Relaxed point defects in Se2O5 (P21/c)

Each is one defect in a periodic cell, named by the atoms that it adds and removes. Nearby atoms may have rearranged, and its site needn't be the most stable one. Unless it was free, the lattice is the bulk crystal's, which may come from another functional.

W in place of one Se atom (O80Se31W, charge -4), loosely relaxed in r2SCAN+rVV10:
112
Lattice="8.9885 -6.9557 -0.0303 8.9885 6.9557 -0.0303 -0.5154 0 13.5801" pbc="T T T"
O 14.381 0.91 0.377
O 5.339 1.379 0.397
O 9.8 1.381 0.519
O 12.465 2.774 1.293
Se 9.178 -5.21 1.442
O 8.135 -3.969 1.45
Se 3.717 -1.618 1.54
Se 8.161 -1.454 1.641
Se 4.334 1.533 1.641
O 14.248 -1.687 1.731
O 9.776 -1.511 1.75
O 3.2 0.229 1.686
Se 13.393 1.511 1.668
Se 8.268 5.61 1.708
O 5.309 -1.59 1.821
Se 12.643 -1.644 1.769
O 16.952 0.408 1.786
Se 8.868 1.661 1.817
O 9.873 5.467 1.773
O 12.469 -4.082 1.914
O 12.271 0.221 1.886
O 7.981 3.004 1.867
O 7.766 0.37 2.062
O 14.408 1.636 2.918
O 5.326 1.26 3.048
O 9.918 -5.166 3.101
O 9.941 1.549 3.161
O 12.209 -1.793 3.593
O 7.744 5.309 3.644
O 3.204 -1.608 3.865
O 7.706 -1.582 4.117
O 5.325 3.667 4.406
O 9.764 3.77 4.656
O 7.815 -5.015 4.838
Se 9.422 -5.003 4.828
Se 4.949 1.738 4.825
O 9.821 -3.09 4.92
Se 13.362 -1.968 4.886
O 3.349 1.774 4.885
O 7.839 1.819 4.927
O 5.217 -3.075 4.952
O 14.284 -0.656 5.011
Se 9.436 1.947 4.995
Se 8.703 5.113 5.021
O 12.299 1.952 5.104
Se 8.741 -1.82 5.33
Se 4.057 -1.707 5.254
O 0.692 -0.579 5.291
Se 13.885 2.153 5.286
O 5.149 -0.489 5.448
O 9.658 -0.571 5.807
O 12.382 -2.308 6.135
O 7.715 4.678 6.238
O 7.751 -2.389 6.631
O 3.181 -2.085 6.554
O 5.286 2.691 7.099
O 14.089 2.487 7.174
O 9.699 -4.646 7.339
O 9.557 2.416 7.289
O 16.544 0.639 7.755
O 3.409 0.809 7.826
O 12.137 0.777 8.045
O 7.543 0.721 8.174
Se 4.194 2.162 8.18
Se 8.571 -5.185 8.368
Se 7.978 -2.02 8.527
Se 12.432 -1.661 8.478
Se 8.559 1.938 8.491
Se 13.093 2.012 8.493
O 12.074 -3.545 8.599
O 9.561 -1.822 8.641
O 14.033 -1.588 8.56
O 9.605 5.275 8.557
O 5.25 -1.939 8.733
Se 8.009 5.199 8.651
O 12.066 3.334 8.828
O 7.594 -3.802 8.851
O 7.673 3.289 9.066
Se 3.801 -1.86 9.412
O 5.119 2.003 9.64
O 14.145 1.742 9.698
O 9.166 -5.769 9.79
O 9.594 1.529 9.794
O 11.914 -1.343 10.26
O 7.659 5.641 10.415
O 2.672 1.408 10.525
O 4.579 -0.294 10.81
O 4.008 -2.753 11.027
O 7.407 -2.012 11.03
O 9.953 -3.368 11.093
Se 4.227 1.314 11.133
O 7.423 1.452 11.596
O 4.587 3.854 11.63
W 9.918 -5.05 11.674
Se 12.854 -1.667 11.696
O 14.051 -0.481 11.693
O 0.967 -0.352 11.719
O 9.435 -0.406 11.728
Se 9.023 1.363 11.68
O 9.404 3.991 11.761
Se 8.758 5.474 11.793
O 12.139 1.557 11.955
Se 8.55 -1.905 12.198
Se 13.727 1.474 12.15
O 8.342 -5.12 12.475
Se 4.802 -2.08 12.465
O 11.804 -1.447 12.921
O 7.679 5.779 12.993
O 5.144 -3.584 13.118
O 2.015 1.91 13.076
O 3.232 -1.651 13.269
O 7.377 -1.133 13.464

V in place of one Se atom (O80Se31V, charge -1), loosely relaxed in r2SCAN+rVV10:
112
Lattice="8.9885 -6.9557 -0.0303 8.9885 6.9557 -0.0303 -0.5154 0 13.5801" pbc="T T T"
O 9.831 -5.665 0.264
O 14.395 1.094 0.444
O 5.407 1.068 0.488
O 9.864 1.103 0.498
O 8.021 -4.057 1.599
O 3.498 2.742 1.615
O 12.482 2.744 1.601
V 8.913 -5.451 1.684
Se 4.43 1.429 1.727
Se 8.854 1.397 1.74
Se 13.426 1.439 1.695
O 7.958 2.738 1.687
Se 8.199 -1.861 1.824
O 9.802 -1.87 1.848
Se 12.706 -1.705 1.828
Se 8.191 5.319 1.81
O 9.805 5.261 1.835
O 5.296 -1.769 1.911
O 14.306 -1.779 1.855
Se 3.695 -1.704 1.869
O 16.817 0.108 1.909
O 3.326 0.148 2.082
O 7.828 0.104 2.086
O 12.351 0.143 2.07
O 14.504 1.49 3.042
O 9.989 -5.412 3.096
O 9.955 1.442 3.101
O 5.481 1.467 3.092
O 12.223 -1.987 3.639
O 7.722 -2.069 3.65
O 3.202 -1.984 3.679
O 7.722 5.064 3.696
O 5.354 -3.335 4.635
O 9.897 -3.331 4.649
O 5.377 3.618 4.648
O 9.824 3.606 4.604
O 7.925 -5.276 4.802
Se 9.537 -5.227 4.836
O 7.845 1.706 4.85
O 12.41 1.686 4.824
O 3.408 1.715 4.885
Se 5.008 1.775 4.906
Se 9.45 1.765 4.862
Se 14.01 1.772 4.856
Se 4.272 -2.052 5.033
Se 8.794 -2.08 5.009
Se 13.289 -2.042 4.998
Se 8.79 4.929 5.016
O 5.207 -0.742 5.149
O 9.688 -0.737 5.106
O 14.228 -0.734 5.103
O 0.801 -0.764 5.188
O 12.315 -2.397 6.241
O 3.309 -2.429 6.279
O 7.804 -2.418 6.253
O 7.837 4.574 6.285
O 9.711 -4.512 7.212
O 14.15 2.414 7.236
O 5.181 2.427 7.284
O 9.653 2.393 7.302
O 7.797 -6.223 8.244
O 3.283 0.733 8.394
O 12.249 0.74 8.381
Se 8.801 -4.961 8.476
O 7.71 0.774 8.464
Se 13.187 2.048 8.483
Se 4.204 2.051 8.52
Se 8.663 2.071 8.541
Se 8.013 -1.872 8.606
Se 12.471 -1.775 8.618
O 9.614 -1.747 8.635
Se 8.024 5.252 8.605
Se 3.493 -1.775 8.658
O 5.093 -1.719 8.7
O 14.071 -1.701 8.666
O 9.626 5.285 8.656
O 7.659 -3.655 8.832
O 12.109 -3.617 8.872
O 12.107 3.339 8.873
O 7.627 3.406 8.901
O 9.752 -5.075 9.825
O 14.253 1.994 9.841
O 5.254 1.997 9.888
O 9.714 2.012 9.915
O 11.949 -1.478 10.424
O 7.512 5.577 10.417
O 7.502 -1.578 10.456
O 2.975 -1.485 10.465
O 5.119 -0.145 11.444
O 9.571 -0.139 11.443
O 14.093 -0.139 11.398
O 0.634 -0.144 11.626
Se 13.736 1.706 11.647
O 12.135 1.777 11.604
Se 4.745 1.702 11.693
Se 9.194 1.692 11.71
O 3.145 1.759 11.656
O 7.592 1.76 11.666
O 7.656 -5.166 11.769
Se 8.528 -1.47 11.818
Se 4.04 -1.437 11.823
Se 13.011 -1.428 11.781
Se 8.511 5.516 11.817
Se 9.253 -5.261 11.925
O 4.973 -2.749 11.93
O 13.945 -2.739 11.888
O 9.43 4.193 11.904
O 9.532 -2.726 11.979
O 7.527 -1.138 13.049
O 12.05 -1.056 13.028
O 7.483 5.84 13.029
O 3.068 -1.081 13.067

V in place of one Se atom (O80Se31V, charge +1), loosely relaxed in r2SCAN+rVV10:
112
Lattice="8.9885 -6.9557 -0.0303 8.9885 6.9557 -0.0303 -0.5154 0 13.5801" pbc="T T T"
O 9.952 -5.427 0.143
O 5.402 1.086 0.499
O 9.9 1.113 0.481
O 14.393 1.108 0.451
O 7.923 -4.076 1.38
Se 8.952 -5.312 1.484
O 8.012 2.805 1.642
O 12.503 2.767 1.634
Se 8.938 1.485 1.733
Se 13.443 1.458 1.717
O 3.533 2.773 1.652
O 16.986 0.272 1.763
Se 4.443 1.446 1.757
O 9.91 5.195 1.803
Se 8.316 5.294 1.769
Se 3.766 -1.694 1.885
O 5.367 -1.72 1.913
Se 8.222 -1.655 1.9
O 9.823 -1.735 1.933
Se 12.77 -1.68 1.855
O 14.371 -1.729 1.884
O 3.344 0.159 2.093
O 7.846 0.194 2.07
O 12.372 0.158 2.086
O 10.04 -5.224 2.787
O 5.501 1.468 3.117
O 10.002 1.492 3.09
O 14.526 1.495 3.06
O 7.799 5.126 3.582
O 3.259 -1.967 3.692
O 7.746 -1.956 3.735
O 12.263 -1.969 3.668
O 9.868 3.668 4.6
O 7.953 -5.212 4.725
Se 9.547 -5.124 4.72
O 5.386 -3.329 4.673
O 9.911 -3.3 4.698
O 5.4 3.623 4.691
O 12.406 1.707 4.831
O 7.89 1.751 4.846
O 3.39 1.741 4.874
Se 4.992 1.787 4.922
Se 9.488 1.827 4.886
Se 14.005 1.782 4.874
Se 13.325 -2.018 5.024
Se 8.835 5 4.967
Se 4.308 -2.035 5.058
Se 8.808 -2.008 5.078
O 0.812 -0.666 5.103
O 14.277 -0.721 5.123
O 5.245 -0.728 5.193
O 9.745 -0.706 5.221
O 7.844 4.648 6.199
O 3.32 -2.411 6.286
O 7.84 -2.42 6.318
O 12.346 -2.366 6.269
O 9.732 -4.643 7.273
O 5.14 2.344 7.334
O 9.61 2.341 7.302
O 14.161 2.412 7.263
O 7.641 0.683 8.397
O 12.242 0.735 8.375
O 7.824 -6.274 8.479
Se 8.743 -4.949 8.512
O 3.159 0.744 8.486
Se 8.625 1.957 8.526
Se 13.169 2.05 8.491
Se 7.967 -1.851 8.615
Se 3.472 -1.774 8.647
Se 12.497 -1.762 8.618
Se 4.117 2.041 8.553
Se 8.02 5.148 8.618
O 9.618 5.211 8.618
O 9.564 -1.755 8.659
O 5.072 -1.707 8.726
O 14.097 -1.74 8.674
O 7.594 -3.685 8.767
O 12.042 -3.588 8.827
O 12.079 3.338 8.863
O 7.65 3.297 8.991
O 9.7 1.74 9.886
O 14.201 2.004 9.876
O 9.671 -4.857 9.967
O 5.114 2.035 9.962
O 2.909 -1.472 10.449
O 11.988 -1.493 10.449
O 7.56 5.545 10.415
O 7.505 -1.764 10.519
O 4.986 -0.1 11.484
O 14.102 -0.119 11.452
O 9.647 -0.479 11.591
O 0.598 0.004 11.568
O 12.049 1.724 11.609
O 7.624 -5.137 11.679
V 9.2 -5.137 11.744
Se 9.22 1.503 11.674
O 7.626 1.576 11.651
Se 13.649 1.706 11.672
O 2.966 1.807 11.74
Se 3.935 -1.432 11.83
Se 13.041 -1.44 11.807
Se 4.578 1.727 11.754
O 9.577 4.233 11.777
Se 8.63 5.537 11.766
O 4.895 -2.724 11.931
Se 8.539 -1.73 11.867
O 5.007 4.218 11.938
O 9.454 -3.125 12.027
O 7.641 5.814 13.024
O 7.555 -1.444 13.118
O 2.959 -1.093 13.078
O 12.062 -1.108 13.055

V in place of one Se atom (O80Se31V, charge +3), loosely relaxed in r2SCAN+rVV10:
112
Lattice="8.9885 -6.9557 -0.0303 8.9885 6.9557 -0.0303 -0.5154 0 13.5801" pbc="T T T"
O 14.971 1.242 0.325
O 10.056 1.074 0.524
O 5.426 1.234 0.456
O 9.873 -6.229 0.661
V 8.013 -5.855 0.804
O 12.75 2.627 1.015
O 8.079 -4.429 1.5
Se 13.815 1.542 1.537
O 12.36 -4.247 1.63
Se 3.868 -1.725 1.734
Se 4.426 1.481 1.707
O 8.175 2.757 1.725
O 5.465 -1.78 1.781
O 9.953 -1.809 1.825
Se 12.914 -1.758 1.823
Se 8.359 -1.729 1.824
Se 9.045 1.409 1.765
O 14.481 -2.181 1.864
O 3.428 0.086 2.001
O 7.944 0.102 2.021
O 12.939 0.144 2.017
O 0.685 0.369 2.031
O 16.233 -0.061 2.069
Se 7.787 5.304 2.131
O 9.624 5.895 2.124
O 14.66 1.983 2.904
O 10.111 1.374 3.125
O 5.469 1.535 3.071
O 3.324 -2.103 3.556
O 12.33 -1.898 3.565
O 7.878 -2.069 3.68
O 7.578 5.11 3.886
O 9.738 3.639 4.525
O 12.426 1.863 4.74
O 5.363 3.646 4.685
O 5.447 -3.226 4.831
O 7.938 1.524 4.836
O 3.327 1.755 4.822
Se 9.525 1.677 4.898
Se 4.926 1.79 4.89
Se 14.012 1.94 4.91
O 9.884 -3.346 5.036
Se 4.265 -1.958 4.98
Se 13.322 -1.987 5.014
O 5.186 -0.634 5.022
Se 8.814 -1.933 5.095
O 9.868 -0.702 5.076
O 14.244 -0.675 5.142
Se 8.793 4.885 5.178
O 7.913 -5.187 5.251
O 9.677 6.211 5.345
Se 9.46 -5.013 5.612
O 3.239 -2.257 6.2
O 12.271 -2.339 6.194
O 7.784 -2.088 6.331
O 7.803 4.435 6.395
O 14.085 2.473 7.094
O 5.101 2.381 7.249
O 9.623 2.351 7.29
O 9.474 -4.412 7.501
O 12.104 0.767 8.055
O 16.484 0.77 8.188
Se 13.039 2.057 8.287
O 3.118 0.762 8.354
O 7.656 0.754 8.401
Se 4.122 2.029 8.49
Se 8.273 -4.849 8.641
Se 12.453 -1.768 8.57
Se 3.451 -1.68 8.566
O 14.053 -1.693 8.572
O 5.047 -1.6 8.573
O 9.534 -1.401 8.643
Se 8.737 2.014 8.594
Se 7.942 -1.299 8.652
Se 7.954 5.11 8.661
O 9.541 5.262 8.655
O 12.067 3.368 8.779
O 12.067 -3.612 8.866
O 7.634 3.3 8.993
O 7.446 -3.528 9.107
O 14.128 1.849 9.612
O 5.195 1.901 9.829
O 9.738 1.834 9.917
O 9.365 -5.24 9.984
O 2.974 -1.427 10.394
O 11.989 -1.42 10.384
O 7.516 -1.141 10.463
O 7.491 5.544 10.591
O 14.173 -0.135 11.317
Se 13.735 1.694 11.438
O 5.137 -0.154 11.476
O 9.435 -2.827 11.561
O 3.116 1.724 11.628
O 12.139 1.704 11.556
O 5.026 -2.783 11.676
Se 4.073 -1.482 11.725
Se 13.112 -1.448 11.693
O 0.64 -0.181 11.739
O 9.736 -0.193 11.704
Se 4.721 1.678 11.657
O 5.056 4.19 11.729
Se 9.387 -5.334 11.78
Se 8.579 -1.477 11.786
O 7.682 1.631 11.887
Se 9.278 1.611 11.917
Se 8.395 5.539 12.007
O 9.241 4.219 12.337
O 7.819 -5.268 12.393
O 3.119 -1.224 13.016
O 12.254 -1.108 13.024
O 7.608 -1.336 13.077
O 7.407 6.056 13.225

V in place of one Se atom (O80Se31V, atomic moments summing to 0.9 μB), loosely relaxed in r2SCAN+rVV10:
112
Lattice="8.9885 -6.9557 -0.0303 8.9885 6.9557 -0.0303 -0.5154 0 13.5801" pbc="T T T"
O 9.844 -5.734 0.222
O 14.362 1.043 0.452
O 5.424 1.062 0.481
O 9.933 1.131 0.478
O 7.89 -4.158 1.379
Se 8.897 -5.411 1.537
O 3.51 2.736 1.588
O 7.975 2.746 1.615
O 12.479 2.731 1.6
Se 4.441 1.425 1.717
Se 13.407 1.416 1.707
Se 8.941 1.456 1.72
Se 8.255 5.268 1.748
Se 3.749 -1.719 1.844
Se 8.27 -1.709 1.808
Se 12.72 -1.72 1.84
O 9.853 5.177 1.782
O 5.349 -1.775 1.884
O 9.866 -1.798 1.913
O 14.322 -1.764 1.855
O 7.877 0.13 2.033
O 16.919 0.205 1.957
O 3.356 0.132 2.082
O 12.331 0.123 2.092
O 9.988 -5.247 2.839
O 5.493 1.481 3.083
O 9.969 1.494 3.093
O 14.478 1.471 3.058
O 3.237 -2.017 3.649
O 7.738 -2.04 3.627
O 12.229 -2.022 3.649
O 7.743 4.99 3.56
O 9.845 3.641 4.638
O 5.364 -3.351 4.668
O 9.884 -3.32 4.713
O 5.379 3.608 4.675
O 7.902 -5.204 4.753
Se 9.5 -5.131 4.755
O 3.374 1.721 4.833
O 12.367 1.707 4.831
O 7.85 1.749 4.871
Se 4.976 1.766 4.889
Se 9.45 1.817 4.913
Se 13.967 1.767 4.871
Se 8.788 4.98 4.936
Se 4.288 -2.044 5.016
Se 8.764 -2.012 5.002
Se 13.289 -2.05 5.008
O 0.769 -0.685 4.97
O 5.231 -0.738 5.093
O 9.717 -0.714 5.064
O 14.222 -0.737 5.099
O 7.825 4.7 6.202
O 3.316 -2.381 6.266
O 12.315 -2.399 6.254
O 7.797 -2.348 6.251
O 9.693 -4.698 7.296
O 14.122 2.347 7.262
O 5.144 2.365 7.28
O 9.62 2.396 7.263
O 3.227 0.715 8.439
O 7.757 -6.241 8.543
O 7.749 0.737 8.488
O 12.191 0.729 8.451
Se 4.167 2.024 8.524
Se 13.142 2.032 8.512
Se 8.654 2.071 8.528
Se 8.709 -4.934 8.559
O 9.618 -1.803 8.639
Se 12.446 -1.798 8.627
O 7.563 -3.643 8.714
Se 3.497 -1.768 8.66
Se 8.011 -1.827 8.704
O 5.098 -1.723 8.706
O 14.044 -1.725 8.706
Se 7.997 5.224 8.678
O 9.601 5.249 8.685
O 12.066 -3.638 8.84
O 7.566 3.371 8.835
O 12.082 3.346 8.856
O 5.204 2.001 9.9
O 14.193 2.008 9.884
O 9.707 2.097 9.889
O 9.619 -4.793 9.991
O 7.672 -1.776 10.546
O 11.897 -1.563 10.452
O 2.986 -1.473 10.466
O 7.533 5.489 10.476
O 9.649 -0.059 11.436
O 14.002 -0.14 11.414
O 5.125 -0.141 11.476
O 0.582 -0.001 11.568
O 12.052 1.813 11.636
O 7.523 -5.044 11.697
O 3.082 1.728 11.669
Se 4.686 1.7 11.708
Se 9.204 1.727 11.697
Se 13.649 1.72 11.677
O 7.599 1.778 11.672
V 9.109 -5.079 11.807
Se 8.854 -1.609 11.847
Se 12.962 -1.454 11.804
Se 4.04 -1.438 11.83
Se 8.618 5.599 11.833
O 4.975 -2.75 11.939
O 13.924 -2.742 11.936
O 9.561 4.293 11.936
O 9.569 -3.483 12.358
O 11.955 -1.121 13.036
O 7.561 5.864 13.049
O 7.819 -1.325 13.067
O 3.065 -1.083 13.073

V in place of one Se atom (O80Se31V, charge +2, atomic moments summing to 0.8 μB), loosely relaxed in r2SCAN+rVV10:
112
Lattice="8.9885 -6.9557 -0.0303 8.9885 6.9557 -0.0303 -0.5154 0 13.5801" pbc="T T T"
O 5.16 1.192 0.482
O 9.985 1.169 0.521
O 14.485 1.469 0.494
O 10.18 -4.828 0.598
O 8.972 -4.698 1.073
O 2.858 0.347 1.625
O 12.406 -3.976 1.721
Se 4.12 1.506 1.7
Se 8.997 1.476 1.769
Se 13.601 1.516 1.836
O 8.121 2.824 1.777
Se 3.775 -2.198 1.895
O 5.358 -1.978 1.908
O 9.882 -1.73 1.869
Se 12.799 -1.653 1.857
O 14.399 -1.698 1.906
Se 8.283 -1.639 1.852
O 16.996 0.21 1.934
V 0.895 0.708 1.933
O 12.502 2.833 1.901
Se 8.168 5.464 1.942
O 7.851 0.165 1.967
O 12.459 0.288 2.023
O 9.887 5.708 2.009
O 5.035 1.181 3.093
O 10.005 1.34 3.158
O 14.625 1.535 3.158
O 10.107 -5.584 3.329
O 3.261 -1.998 3.669
O 7.802 -1.958 3.674
O 12.265 -1.856 3.658
O 7.758 5.109 3.69
O 5.287 3.552 4.627
O 9.785 3.593 4.553
O 5.347 -3.357 4.752
O 9.82 -3.345 4.852
O 7.874 1.605 4.909
O 12.417 1.639 4.934
Se 9.468 1.729 4.947
Se 13.31 -2.019 5.025
Se 4.833 1.765 4.997
Se 4.243 -2.081 5.116
Se 8.783 -1.961 5.092
O 3.24 1.772 5.133
Se 14.001 1.772 5.096
Se 8.816 4.912 5.074
O 7.866 -5.226 5.202
O 14.331 -0.778 5.153
O 9.808 -0.72 5.178
O 5.134 -0.758 5.299
O 9.777 6.186 5.261
Se 9.432 -5.052 5.475
O 7.776 4.503 6.249
O 3.182 -2.485 6.271
O 12.305 -2.349 6.25
O 7.725 -2.206 6.294
O 14.083 2.483 7.221
O 9.48 -4.289 7.291
O 5.166 2.365 7.256
O 9.611 2.439 7.284
O 16.529 0.845 8.023
O 12.114 0.76 8.145
O 3.133 0.745 8.222
O 7.62 0.785 8.285
Se 13.066 2.026 8.432
Se 8.393 -4.821 8.482
O 5.031 -1.6 8.541
Se 4.159 1.972 8.486
Se 8.646 2.048 8.522
O 9.536 5.342 8.529
Se 12.477 -1.8 8.608
Se 3.436 -1.711 8.578
O 14.075 -1.694 8.617
Se 7.92 -1.427 8.601
O 9.515 -1.436 8.581
Se 7.943 5.207 8.565
O 12.123 -3.651 8.878
O 7.536 -3.52 9.033
O 12.122 3.347 8.962
O 7.628 3.351 8.997
O 9.592 -5.244 9.655
O 14.172 1.718 9.719
O 5.165 1.735 9.835
O 9.688 1.761 9.839
O 2.985 -1.361 10.375
O 11.995 -1.434 10.404
O 7.485 -1.185 10.397
O 7.522 5.697 10.352
Se 9.236 -5.291 11.49
O 5.047 -2.864 11.467
O 9.436 -2.815 11.531
O 7.636 -5.299 11.592
O 9.689 -0.191 11.641
O 14.155 -0.228 11.551
O 3.029 1.617 11.646
O 12.126 1.65 11.586
Se 13.727 1.609 11.564
O 9.475 4.153 11.561
Se 4.038 -1.628 11.718
Se 8.553 -1.478 11.735
O 0.707 -0.151 11.664
O 5.077 -0.242 11.688
Se 4.627 1.563 11.745
Se 9.234 1.643 11.724
O 7.636 1.66 11.733
Se 8.567 5.477 11.708
Se 13.052 -1.538 11.766
O 4.978 4.09 11.767
O 3.08 -1.636 13.018
O 7.585 -1.353 13.026
O 12.097 -1.267 13.049
O 7.658 5.688 13.026

Nb in place of one Se atom (NbO80Se31, charge -1), loosely relaxed in r2SCAN+rVV10:
112
Lattice="8.9885 -6.9557 -0.0303 8.9885 6.9557 -0.0303 -0.5154 0 13.5801" pbc="T T T"
O 9.9 1.01 0.339
O 9.938 -5.892 0.373
O 14.394 1.029 0.479
O 5.368 1.061 0.492
O 7.92 -4.285 1.342
O 7.996 2.702 1.457
Se 8.93 -5.504 1.643
Se 8.937 1.385 1.588
O 3.465 2.722 1.613
O 12.49 2.715 1.581
Se 8.265 -1.746 1.652
Se 13.439 1.418 1.726
O 9.888 5.03 1.735
Se 8.291 5.133 1.697
Se 4.417 1.427 1.751
O 5.346 -1.804 1.859
O 9.86 -1.801 1.873
O 14.304 -1.812 1.856
Se 3.747 -1.74 1.852
Se 12.704 -1.72 1.86
O 7.827 0.092 1.862
O 16.979 0.099 2.02
O 3.379 0.118 2.178
O 12.382 0.127 2.172
O 9.964 -5.202 2.94
O 9.937 1.431 2.969
O 5.504 1.541 3.089
O 14.518 1.531 3.068
O 7.772 4.854 3.473
O 3.26 -2.088 3.639
O 12.215 -2.052 3.66
O 7.721 -1.929 3.717
O 9.891 3.605 4.554
O 5.415 -3.318 4.716
O 5.391 3.639 4.721
O 9.822 -3.24 4.825
O 0.792 -0.695 4.786
O 7.862 1.739 4.8
O 3.387 1.757 4.842
Se 9.464 1.755 4.84
O 12.405 1.755 4.839
Se 8.852 4.946 4.834
O 7.866 -5.133 4.877
Se 9.464 -4.996 4.902
Se 4.989 1.797 4.9
Se 14.006 1.803 4.886
Se 4.303 -2.033 5.015
Se 13.283 -2.024 5.015
O 5.2 -0.694 5.045
Se 8.663 -1.885 5.083
O 14.213 -0.707 5.051
O 9.718 -0.642 5.14
O 7.879 4.742 6.107
O 3.328 -2.348 6.267
O 12.321 -2.335 6.279
O 7.789 -2.182 6.399
O 9.656 2.427 7.048
O 9.707 -4.598 7.302
O 5.047 2.421 7.308
O 14.165 2.42 7.274
O 7.648 0.807 8.064
Se 8.61 2.08 8.263
O 12.252 0.777 8.435
O 3.137 0.785 8.494
Se 13.197 2.083 8.525
O 7.549 3.429 8.546
O 7.772 -6.135 8.551
Se 8.712 -4.819 8.567
Se 4.073 2.098 8.554
Se 8.046 5.234 8.582
O 9.652 5.246 8.558
O 7.62 -3.493 8.738
Se 3.504 -1.73 8.659
Se 12.427 -1.707 8.657
O 14.025 -1.684 8.745
O 5.102 -1.645 8.719
O 9.68 -1.619 8.778
O 12.002 -3.541 8.882
O 12.121 3.379 8.889
Se 8.144 -1.723 9.232
O 9.574 2.046 9.649
O 14.253 2.037 9.891
O 5.123 2.081 9.929
O 9.675 -4.773 9.965
O 7.63 5.384 10.396
O 2.973 -1.417 10.454
O 11.885 -1.429 10.501
O 8.269 -2.502 10.912
O 8.43 -0.02 11.053
O 14.083 -0.118 11.444
O 0.648 -0.142 11.547
O 5.084 -0.066 11.47
Se 8.85 1.59 11.463
O 12.096 1.797 11.607
O 7.401 2.318 11.555
O 3.009 1.749 11.69
Se 4.627 1.762 11.722
Se 13.693 1.752 11.688
Se 4.017 -1.385 11.823
Se 12.973 -1.369 11.84
O 9.701 4.158 11.833
Se 8.714 5.422 11.765
O 7.535 -5.137 11.857
Nb 9.259 -5.118 11.934
O 4.977 -2.678 11.908
O 13.85 -2.713 11.987
Se 9.138 -1.739 12.253
O 9.732 -3.378 12.715
O 7.652 5.677 12.978
O 3.045 -1.049 13.072
O 11.987 -0.972 13.07
O 7.753 -1.596 13.255

Nb in place of one Se atom (NbO80Se31, charge +1), loosely relaxed in r2SCAN+rVV10:
112
Lattice="8.9885 -6.9557 -0.0303 8.9885 6.9557 -0.0303 -0.5154 0 13.5801" pbc="T T T"
O 10.004 -5.492 0.285
O 5.354 1.072 0.494
O 9.886 1.11 0.469
O 14.411 1.105 0.452
O 7.983 -4.097 1.468
Se 8.967 -5.363 1.602
O 8.002 2.8 1.638
O 12.507 2.762 1.612
Se 8.937 1.484 1.729
Se 13.451 1.456 1.709
O 3.5 2.757 1.656
Se 12.765 -1.678 1.847
O 16.967 0.235 1.8
Se 4.419 1.435 1.77
O 9.906 5.178 1.832
Se 8.31 5.26 1.794
Se 3.763 -1.715 1.904
O 5.364 -1.736 1.928
Se 8.237 -1.652 1.905
O 14.365 -1.74 1.873
O 9.839 -1.717 1.953
O 3.341 0.141 2.131
O 7.846 0.194 2.077
O 12.376 0.159 2.082
O 10.042 -5.337 2.907
O 5.496 1.481 3.113
O 10.003 1.507 3.081
O 14.525 1.502 3.058
O 7.797 5.099 3.614
O 3.259 -1.994 3.706
O 12.258 -1.973 3.657
O 7.743 -1.933 3.719
O 9.874 3.662 4.634
O 5.4 -3.329 4.682
O 9.886 -3.306 4.654
O 5.396 3.624 4.689
O 7.937 -5.227 4.779
Se 9.531 -5.141 4.831
O 7.897 1.739 4.847
O 12.408 1.714 4.829
O 3.395 1.738 4.89
Se 4.997 1.79 4.925
Se 9.496 1.82 4.891
Se 14.007 1.779 4.873
Se 13.315 -2.021 5.017
Se 8.824 4.982 5.003
Se 4.319 -2.04 5.066
Se 8.817 -2.006 5.062
O 14.265 -0.721 5.118
O 0.795 -0.681 5.162
O 5.245 -0.725 5.184
O 9.76 -0.709 5.203
O 7.827 4.618 6.226
O 3.336 -2.412 6.301
O 7.832 -2.398 6.294
O 12.334 -2.373 6.259
O 9.712 -4.566 7.16
O 9.619 2.332 7.286
O 14.181 2.412 7.253
O 5.132 2.353 7.362
O 7.837 -6.27 8.298
Se 8.758 -4.951 8.417
O 7.666 0.678 8.418
O 12.266 0.737 8.375
O 3.123 0.751 8.443
Se 8.625 1.973 8.512
Se 13.203 2.046 8.491
Se 4.065 2.056 8.54
Se 7.988 -1.85 8.584
Se 3.473 -1.787 8.645
O 9.584 -1.742 8.618
Se 12.489 -1.736 8.605
Se 8.009 5.148 8.623
O 9.609 5.185 8.634
O 5.07 -1.685 8.725
O 14.088 -1.736 8.668
O 7.629 -3.682 8.754
O 12.006 -3.569 8.814
O 7.605 3.299 8.921
O 12.109 3.331 8.866
O 9.732 -4.955 9.801
O 9.696 1.838 9.877
O 14.245 1.996 9.865
O 5.017 2.047 9.996
O 11.972 -1.45 10.426
O 7.549 5.501 10.429
O 7.533 -1.725 10.491
O 2.901 -1.5 10.458
O 9.647 -0.356 11.535
O 4.914 -0.057 11.487
O 14.114 -0.127 11.452
O 0.635 -0.148 11.586
O 7.599 1.646 11.637
O 12.097 1.757 11.603
O 7.651 -5.053 11.739
Se 9.195 1.626 11.666
Se 13.698 1.713 11.669
Nb 9.37 -5.104 11.784
Se 8.577 -1.624 11.824
Se 3.917 -1.444 11.838
Se 13.012 -1.414 11.798
Se 4.487 1.735 11.759
O 2.852 1.795 11.758
O 9.534 4.117 11.788
Se 8.623 5.458 11.78
O 9.563 -2.986 11.934
O 4.937 -2.686 11.929
O 13.919 -2.746 11.904
O 12.034 -1.066 13.042
O 7.636 5.727 13.042
O 7.609 -1.419 13.097
O 2.945 -1.128 13.094
